Relaxed structures from a DFT study of CH2C adsorbed on Rh(211)

They can include metastable forms and reference structures, such as a clean host or a free molecule. Learned potentials proposed many of the starting structures, and made any amorphous part.

A slab (C2H2Rh72), relaxed in rev-vdW-DF2 with the first 36 atoms held:
76
Lattice="10.4379 0 0 -2.0876 10.227 0 0 0 25" pbc="T T F"
Rh 9.394 0.852 6
Rh 7.307 2.557 6
Rh 5.219 4.261 6
Rh 3.131 5.966 6
Rh 1.044 7.67 6
Rh -1.044 9.375 6
Rh 3.479 0 6.778
Rh 1.392 1.704 6.778
Rh -0.696 3.409 6.778
Rh 7.654 5.114 6.778
Rh 5.567 6.818 6.778
Rh 3.479 8.523 6.778
Rh 5.915 0.852 7.556
Rh 3.827 2.557 7.556
Rh 1.74 4.261 7.556
Rh -0.348 5.966 7.556
Rh 8.002 7.67 7.556
Rh 5.915 9.375 7.556
Rh 0 0 8.334
Rh 8.35 1.704 8.334
Rh 6.263 3.409 8.334
Rh 4.175 5.114 8.334
Rh 2.088 6.818 8.334
Rh 0 8.523 8.334
Rh 2.436 0.852 9.112
Rh 0.348 2.557 9.112
Rh 8.698 4.261 9.112
Rh 6.611 5.966 9.112
Rh 4.523 7.67 9.112
Rh 2.436 9.375 9.112
Rh 6.959 0 9.89
Rh 4.871 1.704 9.89
Rh 2.783 3.409 9.89
Rh 0.696 5.114 9.89
Rh -1.392 6.818 9.89
Rh 6.959 8.523 9.89
Rh 7.302 2.555 10.642
Rh 3.127 5.946 10.637
Rh 1.037 7.656 10.642
Rh -1.068 9.369 10.629
Rh 9.377 0.843 10.653
Rh 5.209 4.245 10.655
Rh 1.371 1.681 11.395
Rh 9.725 3.388 11.396
Rh 7.635 5.093 11.401
Rh 5.55 6.794 11.4
Rh 3.457 8.499 11.414
Rh 1.377 10.199 11.407
Rh 5.917 0.855 12.172
Rh 3.83 2.553 12.177
Rh 1.741 4.272 12.18
Rh -0.356 5.949 12.178
Rh 8.015 7.668 12.18
Rh 5.914 9.377 12.18
Rh -0.001 0.007 13.028
Rh 8.342 1.705 13.035
Rh 6.26 3.411 13.041
Rh 4.164 5.118 13.024
Rh -0.03 8.547 13.027
Rh 2.095 6.798 13.106
Rh 2.416 0.886 13.706
Rh 0.334 2.547 13.689
Rh 8.673 4.247 13.701
Rh 6.611 5.96 13.703
Rh 4.569 7.653 13.713
Rh 2.407 9.353 13.839
Rh 4.832 1.658 14.412
Rh 2.75 3.372 14.413
Rh 6.944 8.483 14.417
Rh 4.834 10.175 14.41
Rh 0.647 5.001 14.454
Rh -1.367 6.78 14.472
C 1.181 7.906 14.497
C 0.42 7.357 15.594
H 0.917 6.529 16.157
H -0.024 8.079 16.302

A slab (C2H2Rh72), relaxed in rev-vdW-DF2 with the first 36 atoms held:
76
Lattice="10.4379 0 0 -2.0876 10.227 0 0 0 25" pbc="T T F"
Rh 9.394 0.852 6
Rh 7.307 2.557 6
Rh 5.219 4.261 6
Rh 3.131 5.966 6
Rh 1.044 7.67 6
Rh -1.044 9.375 6
Rh 3.479 0 6.778
Rh 1.392 1.704 6.778
Rh -0.696 3.409 6.778
Rh 7.654 5.114 6.778
Rh 5.567 6.818 6.778
Rh 3.479 8.523 6.778
Rh 5.915 0.852 7.556
Rh 3.827 2.557 7.556
Rh 1.74 4.261 7.556
Rh -0.348 5.966 7.556
Rh 8.002 7.67 7.556
Rh 5.915 9.375 7.556
Rh 0 0 8.334
Rh 8.35 1.704 8.334
Rh 6.263 3.409 8.334
Rh 4.175 5.114 8.334
Rh 2.088 6.818 8.334
Rh 0 8.523 8.334
Rh 2.436 0.852 9.112
Rh 0.348 2.557 9.112
Rh 8.698 4.261 9.112
Rh 6.611 5.966 9.112
Rh 4.523 7.67 9.112
Rh 2.436 9.375 9.112
Rh 6.959 0 9.89
Rh 4.871 1.704 9.89
Rh 2.783 3.409 9.89
Rh 0.696 5.114 9.89
Rh -1.392 6.818 9.89
Rh 6.959 8.523 9.89
Rh 9.387 0.844 10.628
Rh 7.292 2.547 10.639
Rh 3.125 5.958 10.65
Rh -1.05 9.358 10.639
Rh 5.204 4.249 10.656
Rh 1.035 7.653 10.656
Rh 1.367 1.681 11.416
Rh 9.725 3.38 11.416
Rh 7.636 5.089 11.399
Rh 5.547 6.792 11.404
Rh 3.457 8.498 11.404
Rh 1.372 10.204 11.399
Rh 5.901 9.359 12.15
Rh 5.915 0.848 12.181
Rh 3.824 2.558 12.181
Rh 1.723 4.241 12.184
Rh -0.346 5.963 12.18
Rh 7.999 7.669 12.181
Rh 0.002 0.001 13.015
Rh 8.351 1.707 13.015
Rh 6.263 3.4 13.028
Rh 4.17 5.113 13.047
Rh 2.088 6.813 13.046
Rh -0.009 8.521 13.028
Rh 2.454 0.842 13.704
Rh 8.684 4.278 13.703
Rh 6.596 5.951 13.694
Rh 4.519 7.666 13.707
Rh 2.423 9.357 13.694
Rh 0.315 2.517 13.85
Rh 6.99 0.005 14.44
Rh 4.848 1.648 14.415
Rh 2.755 3.363 14.419
Rh 0.657 5.076 14.419
Rh 8.996 6.784 14.415
Rh 6.957 8.554 14.44
C 9.072 0.457 14.586
C 9.81 1.362 15.456
H 0.199 0.923 16.035
H 9.215 2.085 16.035

A slab (C2H2Rh72), relaxed in rev-vdW-DF2 with the first 36 atoms held:
76
Lattice="10.4379 0 0 -2.0876 10.227 0 0 0 25" pbc="T T F"
Rh 9.394 0.852 6
Rh 7.307 2.557 6
Rh 5.219 4.261 6
Rh 3.131 5.966 6
Rh 1.044 7.67 6
Rh -1.044 9.375 6
Rh 3.479 0 6.778
Rh 1.392 1.704 6.778
Rh -0.696 3.409 6.778
Rh 7.654 5.114 6.778
Rh 5.567 6.818 6.778
Rh 3.479 8.523 6.778
Rh 5.915 0.852 7.556
Rh 3.827 2.557 7.556
Rh 1.74 4.261 7.556
Rh -0.348 5.966 7.556
Rh 8.002 7.67 7.556
Rh 5.915 9.375 7.556
Rh 0 0 8.334
Rh 8.35 1.704 8.334
Rh 6.263 3.409 8.334
Rh 4.175 5.114 8.334
Rh 2.088 6.818 8.334
Rh 0 8.523 8.334
Rh 2.436 0.852 9.112
Rh 0.348 2.557 9.112
Rh 8.698 4.261 9.112
Rh 6.611 5.966 9.112
Rh 4.523 7.67 9.112
Rh 2.436 9.375 9.112
Rh 6.959 0 9.89
Rh 4.871 1.704 9.89
Rh 2.783 3.409 9.89
Rh 0.696 5.114 9.89
Rh -1.392 6.818 9.89
Rh 6.959 8.523 9.89
Rh 9.375 0.851 10.634
Rh 7.291 2.549 10.648
Rh 1.039 7.653 10.649
Rh -1.041 9.356 10.634
Rh 5.213 4.257 10.652
Rh 3.129 5.959 10.652
Rh 1.385 1.696 11.395
Rh 9.73 3.375 11.418
Rh 7.638 5.091 11.405
Rh 5.55 6.798 11.4
Rh 3.46 8.502 11.405
Rh 1.361 10.208 11.418
Rh 5.901 0.855 12.175
Rh 3.815 2.561 12.176
Rh 1.747 4.25 12.176
Rh -0.342 5.953 12.175
Rh 8.003 7.663 12.185
Rh 5.908 9.374 12.185
Rh 8.322 10.192 12.917
Rh 8.303 1.721 13.011
Rh 6.251 3.409 13.039
Rh 2.09 6.806 13.039
Rh 0.026 8.48 13.012
Rh 4.179 5.118 13.053
Rh 8.687 4.253 13.706
Rh 6.61 5.983 13.711
Rh 4.54 7.673 13.711
Rh 2.429 9.362 13.706
Rh 2.408 0.803 13.824
Rh 0.305 2.52 13.823
Rh 4.82 1.657 14.415
Rh 2.779 3.403 14.429
Rh 0.659 5.054 14.415
Rh 9.03 6.77 14.417
Rh 4.827 10.202 14.417
Rh 7.015 8.591 14.476
C 0.58 0.71 14.657
C 8.236 10.087 15.601
H 9.549 0.367 16.198
H -1.55 9.43 16.198

A slab (C2H2Rh72), relaxed in rev-vdW-DF2 with the first 36 atoms held:
76
Lattice="10.4379 0 0 -2.0876 10.227 0 0 0 25" pbc="T T F"
Rh 9.394 0.852 6
Rh 7.307 2.557 6
Rh 5.219 4.261 6
Rh 3.131 5.966 6
Rh 1.044 7.67 6
Rh -1.044 9.375 6
Rh 3.479 0 6.778
Rh 1.392 1.704 6.778
Rh -0.696 3.409 6.778
Rh 7.654 5.114 6.778
Rh 5.567 6.818 6.778
Rh 3.479 8.523 6.778
Rh 5.915 0.852 7.556
Rh 3.827 2.557 7.556
Rh 1.74 4.261 7.556
Rh -0.348 5.966 7.556
Rh 8.002 7.67 7.556
Rh 5.915 9.375 7.556
Rh 0 0 8.334
Rh 8.35 1.704 8.334
Rh 6.263 3.409 8.334
Rh 4.175 5.114 8.334
Rh 2.088 6.818 8.334
Rh 0 8.523 8.334
Rh 2.436 0.852 9.112
Rh 0.348 2.557 9.112
Rh 8.698 4.261 9.112
Rh 6.611 5.966 9.112
Rh 4.523 7.67 9.112
Rh 2.436 9.375 9.112
Rh 6.959 0 9.89
Rh 4.871 1.704 9.89
Rh 2.783 3.409 9.89
Rh 0.696 5.114 9.89
Rh -1.392 6.818 9.89
Rh 6.959 8.523 9.89
Rh 9.379 0.838 10.643
Rh -1.052 9.359 10.648
Rh 7.294 2.542 10.652
Rh 5.204 4.243 10.656
Rh 3.12 5.953 10.658
Rh 1.031 7.659 10.661
Rh 1.364 1.668 11.405
Rh 9.723 3.384 11.391
Rh 7.635 5.086 11.402
Rh 5.547 6.792 11.402
Rh 3.463 8.498 11.398
Rh 1.372 10.199 11.406
Rh 5.918 0.849 12.18
Rh 3.825 2.558 12.177
Rh 1.739 4.261 12.178
Rh -0.353 5.961 12.175
Rh 7.989 7.656 12.15
Rh 5.915 9.374 12.18
Rh 8.364 1.683 13.027
Rh 6.268 3.41 13.036
Rh 4.176 5.122 13.043
Rh 2.071 6.823 13.03
Rh 0.019 8.557 13.131
Rh -2.074 10.217 13.064
Rh 2.466 0.9 13.714
Rh 0.341 2.569 13.702
Rh 8.683 4.214 13.686
Rh 6.595 5.943 13.701
Rh 4.519 7.662 13.701
Rh 2.459 9.37 13.707
Rh 4.864 1.679 14.417
Rh 2.756 3.397 14.419
Rh 0.641 5.071 14.412
Rh 9.029 6.774 14.411
Rh 4.842 10.187 14.422
Rh 6.916 8.49 14.497
C -1.414 8.874 14.586
C 8.476 9.244 15.843
H 10.4 0.073 16.09
H 8.584 8.576 16.708
